Relaxed structures: Pm-3m TmMg(111) on Pm-3m NiAl(111)

4 cells of TmMg(111) on 7 of NiAl(111), with [1-10] along [2-31]; the film is strained by +1.2% and +1.2% in the plane and −0.2% along its normal. The learned potential PET-MAD placed the film on the substrate, for up to three pairs of terminations. DFT then relaxed up to 6 Å on each side of the interface, with the rest of the substrate held and the rest of the film rigid, and the same atoms of each slab alone.

The interface (49 Al, 24 Mg, 49 Ni and 24 Tm atoms), relaxed in r2SCAN+rVV10:
146
Lattice="-2.0204 10.4982 0 -8.0815 -6.9988 0 0 0 38.4" pbc="T T F"
Al -8.085 -2.334 7.413
Al -4.045 -2.334 7.413
Al -6.065 1.165 7.413
Al -2.024 1.165 7.413
Al -8.085 4.665 7.413
Al -4.045 4.665 7.413
Al -2.024 8.164 7.413
Ni -6.063 -3.5 8.223
Ni -8.083 -0.001 8.223
Ni -4.043 -0.001 8.223
Ni -0.002 -0.001 8.223
Ni -6.063 3.498 8.223
Ni -2.022 3.498 8.223
Ni -4.043 6.998 8.223
Al -8.085 -4.668 8.914
Al -6.065 -1.168 8.914
Al -2.024 -1.168 8.914
Al -8.085 2.331 8.914
Al -4.044 2.331 8.914
Al -6.065 5.831 8.914
Al -2.024 5.831 8.914
Ni -8.085 -2.335 9.848
Ni -4.045 -2.335 9.848
Ni -6.065 1.164 9.848
Ni -2.024 1.164 9.848
Ni -8.085 4.664 9.848
Ni -4.045 4.664 9.848
Ni -2.024 8.163 9.848
Al -6.063 -3.501 10.645
Al -8.083 -0.001 10.645
Al -4.042 -0.001 10.645
Al -0.002 -0.001 10.645
Al -6.063 3.498 10.645
Al -2.022 3.498 10.645
Al -4.042 6.997 10.645
Ni -8.083 -4.667 11.457
Ni -6.063 -1.168 11.457
Ni -2.022 -1.168 11.457
Ni -8.083 2.331 11.457
Ni -4.043 2.331 11.457
Ni -6.063 5.831 11.457
Ni -2.022 5.831 11.457
Al -8.084 -2.334 12.295
Al -4.043 -2.334 12.295
Al -6.063 1.165 12.295
Al -2.023 1.165 12.295
Al -8.084 4.664 12.295
Al -4.043 4.664 12.295
Al -2.023 8.164 12.295
Ni -6.048 -3.52 13.141
Ni -8.08 -0.003 13.086
Ni -4.058 0.003 13.141
Ni -0.003 0.004 13.085
Ni -6.053 3.501 13.084
Ni -4.023 7.012 13.144
Ni -2.018 3.499 13.151
Al -6.058 -1.188 13.938
Al -2.034 -1.159 13.938
Al -8.078 2.333 13.912
Al -6.038 5.84 13.938
Al -8.08 -4.666 13.951
Al -4.034 2.333 13.952
Al -2.015 5.828 13.952
Ni -8.075 -2.359 14.78
Ni -4.034 -2.333 14.806
Ni -6.053 1.154 14.765
Ni -2.033 1.184 14.782
Ni -8.06 4.673 14.768
Ni -4.006 4.679 14.78
Ni -2.022 8.176 14.765
Al -8.088 -0.017 15.491
Al -0.003 0.017 15.492
Al -6.036 3.497 15.49
Al -6.05 -3.512 15.634
Al -4.047 -0.002 15.632
Al -2.016 3.497 15.645
Al -4.029 7.005 15.634
Ni -6.083 -1.189 16.402
Ni -2.015 -1.141 16.401
Ni -8.076 2.329 16.354
Ni -6.025 5.812 16.403
Ni -8.057 -4.677 16.477
Ni -4.048 2.314 16.48
Ni -2.018 5.845 16.478
Al -8.101 -2.392 17.282
Al -4.033 -2.339 17.294
Al -6.077 1.121 17.267
Al -2.049 1.21 17.286
Al -8.03 4.665 17.268
Al -3.974 4.668 17.284
Al -2.039 8.199 17.269
Ni -8.143 0.024 17.782
Ni -6.047 3.421 17.78
Ni -10.038 3.537 17.787
Ni -6 -3.54 18.085
Ni -4.099 -0.038 18.083
Ni -2.015 3.491 18.117
Ni -4.026 7.059 18.087
Mg -6.406 -1.185 19.009
Mg -1.858 -0.865 19.012
Mg -5.87 5.532 19.016
Mg -8.078 2.328 19.153
Tm -8.018 -4.89 19.432
Tm -4.259 2.395 19.426
Tm -1.843 5.98 19.43
Tm -4.045 -2.331 20.352
Mg -6.119 0.258 21.324
Mg -7.276 5.103 21.335
Mg -2.791 8.646 21.327
Mg -2.021 3.493 21.354
Tm -6.968 -2.783 22.224
Tm -2.986 0.424 22.223
Tm -4.209 5.864 22.219
Tm -8.081 2.352 22.512
Mg -8.083 -5.759 23.113
Mg -9.163 -0.609 23.126
Mg -5.002 2.869 23.125
Mg -4.048 -2.346 23.498
Tm -6.071 -0.014 24.415
Tm -2.03 3.486 24.415
Tm -7.081 5.235 24.415
Tm -3.04 8.735 24.415
Mg -7.081 -2.93 25.491
Mg -3.04 0.569 25.491
Mg -8.091 2.319 25.491
Mg -4.05 5.818 25.491
Tm -8.096 -5.847 26.592
Tm -4.055 -2.348 26.592
Tm -9.106 -0.598 26.592
Tm -5.065 2.901 26.592
Mg -6.072 -0.014 27.688
Mg -2.032 3.486 27.688
Mg -7.083 5.235 27.688
Mg -3.042 8.735 27.688
Tm -7.082 -2.932 28.834
Tm -3.041 0.568 28.834
Tm -8.092 2.317 28.834
Tm -4.051 5.817 28.834
Mg -8.09 -5.847 29.864
Mg -4.049 -2.347 29.864
Mg -9.1 -0.598 29.864
Mg -5.059 2.902 29.864
Tm -6.074 -0.018 30.856
Tm -2.033 3.482 30.856
Tm -7.084 5.232 30.856
Tm -3.043 8.731 30.856

The strained slab of Pm-3m TmMg(111) alone (24 Mg and 24 Tm atoms), relaxed in r2SCAN+rVV10:
48
Lattice="-2.0204 10.4982 0 -8.0815 -6.9988 0 0 0 25.6" pbc="T T F"
Mg -7.08 -2.896 7.023
Mg -3.04 0.604 7.023
Mg -8.091 2.353 7.023
Mg -4.05 5.853 7.023
Tm -8.089 -5.807 8.148
Tm -4.048 -2.307 8.148
Tm -9.099 -0.558 8.148
Tm -5.059 2.942 8.148
Mg -6.071 0.02 8.783
Mg -2.03 3.52 8.783
Mg -7.081 5.269 8.783
Mg -3.04 8.769 8.783
Tm -7.083 -2.9 10.043
Tm -3.042 0.599 10.043
Tm -8.093 2.349 10.043
Tm -4.053 5.848 10.043
Mg -8.096 -5.822 11.243
Mg -4.056 -2.322 11.243
Mg -9.107 -0.573 11.243
Mg -5.066 2.927 11.243
Tm -6.077 0.01 12.206
Tm -2.036 3.509 12.206
Tm -7.087 5.259 12.206
Tm -3.046 8.758 12.206
Mg -7.087 -2.906 13.283
Mg -3.046 0.593 13.283
Mg -8.097 2.343 13.283
Mg -4.056 5.842 13.283
Tm -8.102 -5.824 14.384
Tm -4.061 -2.324 14.384
Tm -9.112 -0.574 14.384
Tm -5.071 2.925 14.384
Mg -6.079 0.01 15.48
Mg -2.038 3.509 15.48
Mg -7.089 5.259 15.48
Mg -3.048 8.759 15.48
Tm -7.088 -2.908 16.626
Tm -3.047 0.591 16.626
Tm -8.098 2.341 16.626
Tm -4.057 5.84 16.626
Mg -8.096 -5.823 17.656
Mg -4.055 -2.324 17.656
Mg -9.106 -0.574 17.656
Mg -5.065 2.926 17.656
Tm -6.08 0.006 18.647
Tm -2.039 3.506 18.647
Tm -7.09 5.255 18.647
Tm -3.05 8.755 18.647

The interface (49 Al, 24 Mg, 49 Ni and 24 Tm atoms), relaxed in r2SCAN+rVV10:
146
Lattice="-2.0204 10.4982 0 -8.0815 -6.9988 0 0 0 38.4" pbc="T T F"
Al -8.085 -2.334 7.388
Al -4.045 -2.334 7.388
Al -6.065 1.165 7.388
Al -2.024 1.165 7.388
Al -8.085 4.665 7.388
Al -4.045 4.665 7.388
Al -2.024 8.164 7.388
Ni -6.063 -3.5 8.198
Ni -8.083 -0.001 8.198
Ni -4.043 -0.001 8.198
Ni -0.002 -0.001 8.198
Ni -6.063 3.498 8.198
Ni -2.022 3.498 8.198
Ni -4.043 6.998 8.198
Al -8.085 -4.668 8.889
Al -6.065 -1.168 8.889
Al -2.024 -1.168 8.889
Al -8.085 2.331 8.889
Al -4.044 2.331 8.889
Al -6.065 5.831 8.889
Al -2.024 5.831 8.889
Ni -8.085 -2.335 9.823
Ni -4.045 -2.335 9.823
Ni -6.065 1.164 9.823
Ni -2.024 1.164 9.823
Ni -8.085 4.664 9.823
Ni -4.045 4.664 9.823
Ni -2.024 8.163 9.823
Al -6.063 -3.501 10.619
Al -8.083 -0.001 10.619
Al -4.042 -0.001 10.619
Al -0.002 -0.001 10.619
Al -6.063 3.498 10.619
Al -2.022 3.498 10.619
Al -4.042 6.997 10.619
Ni -8.083 -4.667 11.432
Ni -6.063 -1.168 11.432
Ni -2.022 -1.168 11.432
Ni -8.083 2.331 11.432
Ni -4.043 2.331 11.432
Ni -6.063 5.831 11.432
Ni -2.022 5.831 11.432
Al -8.084 -2.334 12.27
Al -4.043 -2.334 12.27
Al -6.063 1.165 12.27
Al -2.023 1.165 12.27
Al -8.084 4.664 12.27
Al -4.043 4.664 12.27
Al -2.023 8.164 12.27
Ni -6.053 -3.504 13.072
Ni -8.079 -0.012 13.118
Ni -4.024 0.001 13.124
Ni -0.002 -0.001 13.075
Ni -6.065 3.508 13.117
Ni -2.017 3.506 13.074
Ni -4.037 6.998 13.122
Al -8.078 -4.666 13.893
Al -6.043 -1.17 13.924
Al -2.012 -1.174 13.925
Al -8.086 2.323 13.922
Al -4.039 2.345 13.925
Al -6.051 5.836 13.922
Al -2.023 5.834 13.924
Ni -8.069 -2.319 14.738
Ni -6.053 1.171 14.653
Ni -2.02 1.171 14.738
Ni -8.068 4.658 14.735
Ni -4.016 -2.324 14.786
Ni -4.044 4.676 14.791
Ni -2.009 8.15 14.786
Al -6.046 -3.5 15.489
Al -2.019 3.507 15.497
Al -2.02 10.491 15.496
Al -8.093 -0.012 15.604
Al -4.015 -0.01 15.606
Al -6.056 3.52 15.601
Al -4.032 6.999 15.599
Ni -8.075 -4.668 16.334
Ni -6.046 -1.2 16.415
Ni -1.971 -1.193 16.434
Ni -8.101 2.339 16.406
Ni -4.015 2.352 16.415
Ni -2.052 5.804 16.434
Ni -6.052 5.88 16.427
Al -6.054 1.16 16.974
Al -8.071 -2.32 17.207
Al -2.027 1.159 17.214
Al -8.06 4.654 17.206
Al -4.037 -2.243 17.381
Al -4.105 4.612 17.382
Al -1.928 8.126 17.383
Ni -8.057 -6.935 17.831
Ni -6.114 -3.528 17.817
Ni -1.959 3.45 17.83
Ni -4.028 6.993 17.998
Ni -7.971 0.03 18.089
Ni -4.108 0.07 18.097
Ni -6.079 3.397 18.086
Tm -6.342 5.926 19.247
Tm -1.786 -0.958 19.252
Tm -1.937 5.53 19.254
Tm -8.064 -4.65 19.446
Mg -6.6 -1.78 19.641
Tm -6.052 1.195 19.699
Mg -3.163 2.126 19.709
Mg -8.328 3.186 19.7
Mg -4.032 7.004 20.726
Tm -4.077 -0.966 21.421
Tm -8.899 0.551 21.413
Tm -5.156 3.968 21.419
Mg -5.034 -4.033 22.36
Mg -0.975 -0.591 22.36
Mg -2.026 4.672 22.371
Mg -6.047 1.188 22.704
Tm -3.002 1.755 23.341
Tm -8.069 3.53 23.339
Tm -7.062 -1.728 23.356
Tm -4.023 7.03 23.595
Mg -8.07 -4.654 24.555
Mg -4.029 -1.154 24.555
Mg -9.08 0.595 24.555
Mg -5.039 4.095 24.555
Tm -5.039 -4.07 25.631
Tm -0.998 -0.571 25.631
Tm -6.049 1.179 25.631
Tm -2.009 4.678 25.631
Mg -7.057 -1.737 26.675
Mg -3.016 1.762 26.675
Mg -8.067 3.512 26.675
Mg -4.026 7.011 26.675
Tm -8.071 -4.655 27.841
Tm -4.031 -1.156 27.841
Tm -9.082 0.594 27.841
Tm -5.041 4.094 27.841
Mg -5.04 -4.073 29.078
Mg -1 -0.574 29.078
Mg -6.051 1.176 29.078
Mg -2.01 4.676 29.078
Tm -7.064 -1.742 29.856
Tm -3.023 1.757 29.856
Tm -8.074 3.507 29.856
Tm -4.033 7.006 29.856
Mg -8.074 -4.658 30.892
Mg -4.033 -1.158 30.892
Mg -9.084 0.591 30.892
Mg -5.044 4.091 30.892

The strained slab of Pm-3m TmMg(111) alone (24 Mg and 24 Tm atoms), relaxed in r2SCAN+rVV10:
48
Lattice="-2.0204 10.4982 0 -8.0815 -6.9988 0 0 0 25.6" pbc="T T F"
Tm -5.011 -3.989 7.089
Tm -0.978 -0.496 7.089
Tm -6.025 1.256 7.089
Tm -1.984 4.761 7.089
Mg -7.039 -1.673 8.009
Mg -2.999 1.829 8.006
Mg -8.052 3.578 8.004
Mg -4.009 7.075 8.014
Tm -8.052 -4.592 9.038
Tm -4.01 -1.09 9.039
Tm -9.06 0.659 9.038
Tm -5.024 4.155 9.037
Mg -5.024 -4.011 10.208
Mg -0.982 -0.514 10.208
Mg -6.034 1.236 10.209
Mg -1.995 4.737 10.207
Tm -7.054 -1.702 11.245
Tm -3.012 1.797 11.244
Tm -8.063 3.547 11.243
Tm -4.023 7.046 11.247
Mg -8.068 -4.629 12.32
Mg -4.027 -1.129 12.32
Mg -9.078 0.62 12.32
Mg -5.038 4.12 12.32
Tm -5.038 -4.046 13.397
Tm -0.997 -0.546 13.397
Tm -6.048 1.204 13.397
Tm -2.007 4.703 13.397
Mg -7.055 -1.712 14.441
Mg -3.015 1.787 14.441
Mg -8.066 3.537 14.441
Mg -4.025 7.036 14.441
Tm -8.07 -4.63 15.607
Tm -4.029 -1.131 15.607
Tm -9.08 0.619 15.607
Tm -5.039 4.118 15.607
Mg -5.039 -4.048 16.843
Mg -0.998 -0.549 16.843
Mg -6.049 1.201 16.843
Mg -2.008 4.701 16.843
Tm -7.062 -1.717 17.622
Tm -3.021 1.782 17.622
Tm -8.072 3.532 17.622
Tm -4.032 7.031 17.622
Mg -8.073 -4.633 18.657
Mg -4.032 -1.133 18.657
Mg -9.083 0.616 18.657
Mg -5.042 4.116 18.657

The interface (49 Al, 24 Mg, 49 Ni and 24 Tm atoms), relaxed in r2SCAN+rVV10:
146
Lattice="-2.0204 10.4982 0 -8.0815 -6.9988 0 0 0 38.4" pbc="T T F"
Ni -8.08 -4.667 7.366
Ni -6.06 -1.168 7.366
Ni -2.019 -1.168 7.366
Ni -8.08 2.332 7.366
Ni -4.04 2.332 7.366
Ni -6.06 5.831 7.366
Ni -2.019 5.831 7.366
Al -8.082 -2.333 7.879
Al -4.041 -2.333 7.879
Al -6.061 1.166 7.879
Al -2.02 1.166 7.879
Al -8.082 4.665 7.879
Al -4.041 4.665 7.879
Al -2.02 8.165 7.879
Ni -6.06 -3.5 8.714
Ni -8.081 0 8.714
Ni -4.04 0 8.714
Ni 0.001 0 8.714
Ni -6.06 3.499 8.714
Ni -2.02 3.499 8.714
Ni -4.04 6.999 8.714
Al -8.083 -4.667 9.622
Al -6.062 -1.167 9.622
Al -2.022 -1.167 9.622
Al -8.083 2.332 9.622
Al -4.042 2.332 9.622
Al -6.062 5.832 9.622
Al -2.022 5.832 9.622
Ni -8.084 -2.334 10.415
Ni -4.043 -2.334 10.415
Ni -6.063 1.165 10.415
Ni -2.022 1.165 10.415
Ni -8.084 4.664 10.415
Ni -4.043 4.664 10.415
Ni -2.022 8.164 10.415
Al -6.062 -3.5 11.208
Al -8.082 -0.001 11.208
Al -4.042 -0.001 11.208
Al -0.001 -0.001 11.208
Al -6.062 3.499 11.208
Al -2.021 3.499 11.208
Al -4.042 6.998 11.208
Ni -8.08 -4.666 12.059
Ni -6.06 -1.166 12.059
Ni -2.019 -1.166 12.059
Ni -8.08 2.333 12.059
Ni -4.039 2.333 12.059
Ni -6.06 5.833 12.059
Ni -2.019 5.833 12.059
Al -4.05 -2.335 12.849
Al -2.017 1.175 12.85
Al -2.01 8.157 12.849
Al -8.078 -2.334 12.906
Al -6.076 1.177 12.917
Al -4.036 4.642 12.919
Al -8.06 4.676 12.918
Ni -6.049 -3.483 13.746
Ni -8.101 -0.003 13.747
Ni -4.058 0.002 13.666
Ni -10.085 3.51 13.664
Ni -2.002 3.477 13.741
Ni -4.031 6.975 13.664
Ni -6.053 3.497 13.831
Al -2.017 -1.17 14.451
Al -8.069 2.343 14.505
Al -4.048 2.333 14.506
Al -6.054 5.82 14.501
Al -8.035 -4.66 14.567
Al -6.089 -1.135 14.567
Al -2.033 5.785 14.566
Ni -4.05 -2.311 15.273
Ni -1.991 1.163 15.276
Ni -2.024 8.14 15.278
Ni -8.079 -2.338 15.461
Ni -6.097 1.208 15.5
Ni -4.06 4.612 15.507
Ni -8.024 4.673 15.503
Al -4.03 -0.016 16.068
Al -0.01 -0.004 16.066
Al -4.031 7.009 16.067
Al -6.059 -3.445 16.207
Al -8.125 -0.032 16.207
Al -1.972 3.465 16.205
Al -6.058 3.5 16.528
Ni -2.013 -1.173 16.857
Ni -8.137 2.319 16.868
Ni -3.997 2.277 16.868
Ni -6.043 5.891 16.856
Ni -7.985 -4.724 17.121
Ni -6.054 -1.061 17.116
Ni -2.108 5.771 17.11
Al -4.028 -2.278 17.706
Al -1.969 1.117 17.714
Al -2.077 8.136 17.713
Al -8.079 -2.335 18.063
Al -4.379 6.304 18.549
Al -4.447 0.615 18.556
Al -9.355 3.543 18.551
Tm -5.768 -4.469 18.974
Tm -7.389 0.7 18.981
Tm -2.966 3.726 18.986
Tm -2.022 -1.184 19.656
Mg -6.039 3.487 20.117
Mg -5.238 -1.516 20.217
Mg -0.699 1.784 20.225
Mg -2.13 6.702 20.213
Tm -8.079 -2.343 21.383
Tm -3.923 1.204 21.386
Tm -9.104 2.769 21.381
Tm -5.13 6.463 21.395
Mg -6.108 -4.716 22.317
Mg -6.995 0.549 22.323
Mg -3.035 4.135 22.323
Mg -2.006 -1.172 22.646
Tm -6.049 3.497 23.436
Tm -5.061 -1.767 23.455
Tm -0.998 1.772 23.461
Tm -1.988 6.981 23.455
Mg -8.067 -2.329 24.555
Mg -4.026 1.171 24.555
Mg -9.077 2.921 24.555
Mg -5.036 6.42 24.555
Tm -6.046 -4.661 25.632
Tm -2.006 -1.162 25.632
Tm -7.057 0.588 25.632
Tm -3.016 4.087 25.632
Mg -5.035 -1.743 26.675
Mg -0.994 1.757 26.675
Mg -6.045 3.506 26.675
Mg -2.005 7.006 26.675
Tm -8.066 -2.331 27.841
Tm -4.026 1.169 27.841
Tm -9.077 2.918 27.841
Tm -5.036 6.418 27.841
Mg -6.045 -4.664 29.078
Mg -2.004 -1.164 29.078
Mg -7.055 0.585 29.078
Mg -3.014 4.085 29.078
Tm -5.034 -1.751 29.857
Tm -0.993 1.748 29.857
Tm -6.044 3.498 29.857
Tm -2.003 6.997 29.857
Mg -8.066 -2.335 30.892
Mg -4.025 1.165 30.892
Mg -9.076 2.915 30.892
Mg -5.035 6.414 30.892
